Relaxed structures: In0.375Ga0.625As/In0.1875Al0.25Ga0.5625P on In0.125Al0.875As(001)

Each layer is strained to the substrate's lattice, and an alloy is one quasirandom cell.

Bulk In0.375Ga0.625As, strained in its (001) plane (In0.375Ga0.625As), relaxed in r2SCAN+rVV10:
{"group": "Pm", "cell": {"a": 8.086, "b": 8.086, "c": 11.821, "beta": 90.0}, "sites": [["As", "1a", 0.2501, 0, 0.9416], ["As", "1a", 0.2629, 0, 0.4484], ["As", "1a", 0.7367, 0, 0.4319], ["As", "1a", 0.7498, 0, 0.9378], ["As", "1b", 0.2489, 0.5, 0.4379], ["As", "1b", 0.2633, 0.5, 0.9326], ["As", "1b", 0.738, 0.5, 0.9288], ["As", "1b", 0.7492, 0.5, 0.4214], ["As", "2c", 0.5026, 0.2376, 0.6947], ["As", "2c", 0.5104, 0.25, 0.1757], ["As", "2c", 0.9887, 0.2369, 0.1853], ["As", "2c", 0.9989, 0.25, 0.7046], ["Ga", "1a", 0.5037, 0, 0.0581], ["Ga", "1a", 0.5055, 0, 0.5673], ["Ga", "1a", 0.9958, 0, 0.0589], ["Ga", "1b", 0.5046, 0.5, 0.0572], ["Ga", "2c", 0.255, 0.2458, 0.8172], ["Ga", "2c", 0.7447, 0.2455, 0.3069], ["Ga", "2c", 0.7464, 0.2458, 0.817], ["In", "1a", 0.9942, 0, 0.5672], ["In", "1b", 0.5056, 0.5, 0.5663], ["In", "1b", 0.993, 0.5, 0.5668], ["In", "1b", 0.9971, 0.5, 0.0584], ["In", "2c", 0.2541, 0.2449, 0.3083]]}

Bulk In0.1875Al0.25Ga0.5625P, strained in its (001) plane (4 Al, 9 Ga, 3 In and 16 P atoms), relaxed in r2SCAN+rVV10:
32
Lattice="8.0865 0 0 0 8.0865 0 0 0 10.6679" pbc="T T T"
In 8.068 0.012 0.646
Ga 4.053 4.025 0.639
Ga 8.072 4.022 0.626
Al 4.058 0.017 0.655
P 2.03 3.95 1.896
P 2.117 0.102 2.002
P 6.049 4.041 1.977
P 5.964 8.084 2.09
Ga 2.055 2.061 3.33
Al 6.037 2.053 3.331
In 2.055 6.035 3.335
Al 6.031 6.03 3.338
P 0.003 2.119 4.582
P 4.045 2.039 4.69
P 7.989 5.966 4.663
P 4.14 6.058 4.772
Ga 4.058 0.02 6.041
In 8.071 0.019 6.021
Ga 4.058 4.03 6.027
Ga 8.072 4.025 6.014
P 2.034 4.043 7.311
P 6.053 4.029 7.338
P 2.112 -0.001 7.413
P 5.972 0.01 7.446
Ga 2.057 2.054 8.661
Ga 6.035 2.055 8.666
Ga 2.055 6.031 8.667
Al 6.034 6.03 8.674
P 8.078 2.11 9.894
P 0.003 5.968 9.917
P 4.057 2.034 10
P 4.042 6.051 10.025

A superlattice of the two layers (7 Al, 24 As, 27 Ga, 14 In and 24 P atoms), relaxed in r2SCAN:
96
Lattice="8.0865 0 0 0 8.0865 0 0 0 33.7358" pbc="T T T"
Ga 4.065 4.058 0.719
Ga 8.067 4.062 0.676
Ga 4.066 8.067 0.7
In 8.067 8.081 0.737
As 2.016 4.127 2.069
As 6.074 4.101 2.117
As 2.139 7.992 2.185
As 5.948 8.013 2.235
In 2.064 2.055 3.639
Ga 2.059 6.019 3.623
Ga 6.031 6.018 3.635
In 6.026 2.053 3.7
As 0.005 6.057 4.986
As 4.041 5.952 5.109
As 0.019 2.009 5.197
As 4.026 2.125 5.319
In 0.005 4.09 6.704
Ga 4.039 4.089 6.716
In 0.005 8.022 6.71
In 4.039 8.033 6.71
As 2.124 4.066 8.225
As 5.964 4.064 8.218
As 2.022 8.077 8.338
As 6.065 8.078 8.332
Ga 2.056 2.061 9.668
Ga 6.03 2.061 9.666
Ga 2.055 6.038 9.663
Ga 6.03 6.037 9.661
As 0 2.138 11.03
As 0.001 5.961 10.979
As 4.042 2.016 11.141
As 4.04 6.068 11.087
Ga 0.003 4.087 12.513
Ga 4.038 4.078 12.499
Ga 4.039 8.046 12.535
In 0.004 8.062 12.493
As 2.037 4.13 13.909
As 6.048 4.143 13.89
As 2.105 7.991 14.019
As 5.98 7.978 14.001
In 6.025 2.053 15.417
In 2.064 2.053 15.472
Ga 2.056 6.023 15.466
Ga 6.027 6.022 15.462
As 8.082 5.965 16.834
As 4.043 6.055 16.948
As 8.062 2.117 16.976
As 4.072 2.014 17.093
Ga 4.059 4.058 18.396
Ga 8.063 4.063 18.398
Al 4.063 8.065 18.428
In 8.059 8.056 18.396
P 2.031 3.979 19.653
P 6.044 4.069 19.749
P 2.111 0.082 19.758
P 5.967 8.064 19.861
Ga 2.056 2.064 21.066
Al 6.035 2.056 21.078
In 2.055 6.038 21.123
Al 6.03 6.033 21.127
P 0.002 2.122 22.328
P 4.044 2.04 22.438
P 7.988 5.968 22.441
P 4.139 6.06 22.552
Ga 4.057 0.027 23.804
In 8.07 0.029 23.78
Ga 4.057 4.025 23.789
Ga 8.07 4.02 23.774
P 2.033 4.04 25.07
P 6.052 4.027 25.099
P 2.111 0.003 25.172
P 5.971 0.013 25.205
Ga 2.056 2.055 26.418
Ga 6.034 2.055 26.424
Ga 2.055 6.031 26.425
Al 6.034 6.031 26.432
P 8.078 2.109 27.646
P 0.002 5.969 27.677
P 4.056 2.034 27.753
P 4.042 6.051 27.785
Ga 8.074 4.015 29.045
Al 4.057 0.023 29.076
In 8.068 0.017 29.069
Ga 4.054 4.018 29.063
P 2.028 3.941 30.319
P 2.119 0.114 30.423
P 6.054 4.031 30.396
P 5.963 0.01 30.507
In 2.054 6.037 31.733
Al 6.035 6.032 31.728
Ga 2.056 2.062 31.771
Al 6.04 2.054 31.768
P 0.001 2.111 33.036
P 7.985 5.984 33.049
P 4.051 2.042 33.136
P 4.147 6.046 33.15
